Relaxed structures: P63/mmc Ti2AlN(0001) on Fm-3m HfO2(111)

4 cells of Ti2AlN(0001) on 3 of HfO2(111), with [2-1-10] along [1-21]; the film is strained by +3.7% and +3.7% in the plane and −1.9% along its normal. The learned potential PET-MAD placed the film on the substrate, for up to three pairs of terminations. DFT then relaxed up to 6 Å on each side of the interface, with the rest of the substrate held and the rest of the film rigid, and the same atoms of each slab alone.

The strained slab of P63/mmc Ti2AlN(0001) alone (8 Al, 8 N and 16 Ti atoms), relaxed in r2SCAN+rVV10:
32
Lattice="0 6.1702 0 -5.3435 -3.0851 0 0 0 25.6" pbc="T T F"
Ti -4.547 -0.379 7.262
Ti -1.876 1.164 7.262
Ti -4.547 2.706 7.262
Ti -1.876 4.249 7.262
N -3.654 -1.917 8.339
N -0.982 -0.374 8.339
N -3.654 1.168 8.339
N -0.982 2.711 8.339
Ti -2.762 -0.372 9.47
Ti -0.09 1.171 9.47
Ti -2.762 2.713 9.47
Ti -0.09 4.256 9.47
Al -4.545 -0.376 11.684
Al -1.873 1.166 11.684
Al -4.545 2.709 11.684
Al -1.873 4.251 11.684
Ti -2.767 -0.375 13.863
Ti -0.095 1.167 13.863
Ti -2.767 2.71 13.863
Ti -0.095 4.252 13.863
N -3.657 -1.916 14.975
N -0.985 -0.374 14.975
N -3.657 1.169 14.975
N -0.985 2.711 14.975
Ti -4.547 -0.375 16.109
Ti -1.875 1.167 16.109
Ti -4.547 2.71 16.109
Ti -1.875 4.252 16.109
Al -2.757 -0.37 18.306
Al -0.085 1.172 18.306
Al -2.757 2.715 18.306
Al -0.085 4.257 18.306

The interface (8 Al, 21 Hf, 8 N, 42 O and 16 Ti atoms), relaxed in r2SCAN+rVV10:
95
Lattice="0 6.1702 0 -5.3435 -3.0851 0 0 0 46.08" pbc="T T F"
O -5.342 -1.029 7.011
O -3.56 2.056 7.011
O -1.779 5.141 7.011
Hf -3.565 -0.006 7.81
Hf -1.784 3.079 7.81
Hf -0.003 6.164 7.81
O -5.343 1.027 8.543
O -1.78 1.027 8.543
O -3.561 4.112 8.543
O -3.562 -0.002 9.944
O -1.781 3.083 9.944
O 0 6.168 9.944
Hf -3.568 -2.059 10.686
Hf -1.787 1.026 10.686
Hf -0.006 4.111 10.686
O -3.563 2.055 11.414
O 0 2.055 11.414
O -1.782 5.14 11.414
O -3.562 -2.057 12.881
O -1.781 1.028 12.881
O 0 4.114 12.881
Hf -1.781 -1.028 13.608
Hf -3.562 2.057 13.608
Hf 0 2.057 13.608
O -3.562 0 14.336
O 0 0 14.336
O -1.781 3.085 14.336
O -1.781 -1.028 15.79
O -3.562 2.057 15.79
O 0 2.057 15.79
Hf -3.562 0 16.517
Hf 0 0 16.517
Hf -1.781 3.085 16.517
O -3.562 -2.057 17.244
O -1.781 1.028 17.244
O 0 4.114 17.244
O -3.562 0 18.699
O 0 0 18.699
O -1.781 3.085 18.699
Hf -3.562 -2.057 19.426
Hf -1.781 1.028 19.426
Hf 0 4.114 19.426
O -1.781 -1.028 20.153
O -3.562 2.057 20.153
O 0 2.057 20.153
O -3.5 -2.018 21.614
O -5.341 0.954 21.614
O -1.846 1.064 21.613
Hf -1.738 -1.004 22.338
Hf 0 2.007 22.337
Hf -3.605 2.082 22.338
O 0 0 22.797
O -3.561 0 23.181
O -1.783 3.086 23.17
O -0.009 1.856 24.56
O -3.734 2.164 24.561
O -1.6 5.234 24.564
Hf -1.781 3.084 25.243
Hf -3.562 0.002 25.251
Hf 0 0.002 25.47
O -3.255 -1.866 26.194
O -5.333 0.66 26.199
O -2.1 1.201 26.196
Al -2.451 1.457 28.095
Al -0.024 3.32 28.093
Al -2.876 4.485 28.093
Al -0.001 6.168 28.224
Ti -3.558 0.002 30.163
Ti -0.858 1.567 30.256
Ti -3.559 3.051 30.259
Ti -0.922 4.64 30.259
N -4.439 -1.541 31.389
N -1.787 0.011 31.385
N -4.457 1.531 31.386
N -1.782 3.084 31.378
Ti -2.675 -1.539 32.508
Ti -5.337 0 32.508
Ti -2.673 1.536 32.505
Ti -5.343 3.084 32.514
Al -3.561 0 34.709
Al -0.889 1.543 34.709
Al -3.561 3.085 34.709
Al -0.889 4.628 34.709
Ti -2.673 1.539 36.911
Ti -0.002 3.082 36.911
Ti -2.673 4.624 36.911
Ti -0.002 6.167 36.911
N -4.455 -1.544 38.003
N -1.783 -0.001 38.003
N -4.455 1.542 38.003
N -1.783 3.084 38.003
Ti -3.563 -0.007 39.101
Ti -0.891 1.536 39.101
Ti -3.563 3.078 39.101
Ti -0.891 4.621 39.101

The strained slab of P63/mmc Ti2AlN(0001) alone (8 Al, 8 N and 16 Ti atoms), relaxed in r2SCAN+rVV10:
32
Lattice="0 6.1702 0 -5.3435 -3.0851 0 0 0 25.6" pbc="T T F"
Al -5.341 -0.002 7.3
Al -2.67 1.541 7.3
Al -5.341 3.083 7.3
Al -2.67 4.626 7.3
Ti -3.558 0.004 9.47
Ti -0.887 1.546 9.47
Ti -3.558 3.089 9.47
Ti -0.887 4.631 9.47
N -4.451 -1.542 10.607
N -1.779 0.001 10.607
N -4.451 1.543 10.607
N -1.779 3.086 10.607
Ti -5.343 -0.001 11.723
Ti -2.671 1.542 11.723
Ti -5.343 3.084 11.723
Ti -2.671 4.627 11.723
Al -3.561 0.001 13.915
Al -0.889 1.544 13.915
Al -3.561 3.086 13.915
Al -0.889 4.629 13.915
Ti -2.673 1.54 16.117
Ti -0.002 3.083 16.117
Ti -2.673 4.625 16.117
Ti -0.002 6.168 16.117
N -4.454 -1.542 17.209
N -1.783 0 17.209
N -4.454 1.543 17.209
N -1.783 3.085 17.209
Ti -3.563 -0.006 18.306
Ti -0.891 1.537 18.306
Ti -3.563 3.079 18.306
Ti -0.891 4.622 18.306
